Relaxed crystal structures

Nd2MnGa6 (Fm-3m), relaxed in r2SCAN:
{"group": "Fm-3m", "cell": {"a": 8.882}, "sites": [["Nd", "8c", 0.25, 0.25, 0.25], ["Mn", "4a", 0, 0, 0], ["Ga", "24e", 0.2852, 0, 0]]}
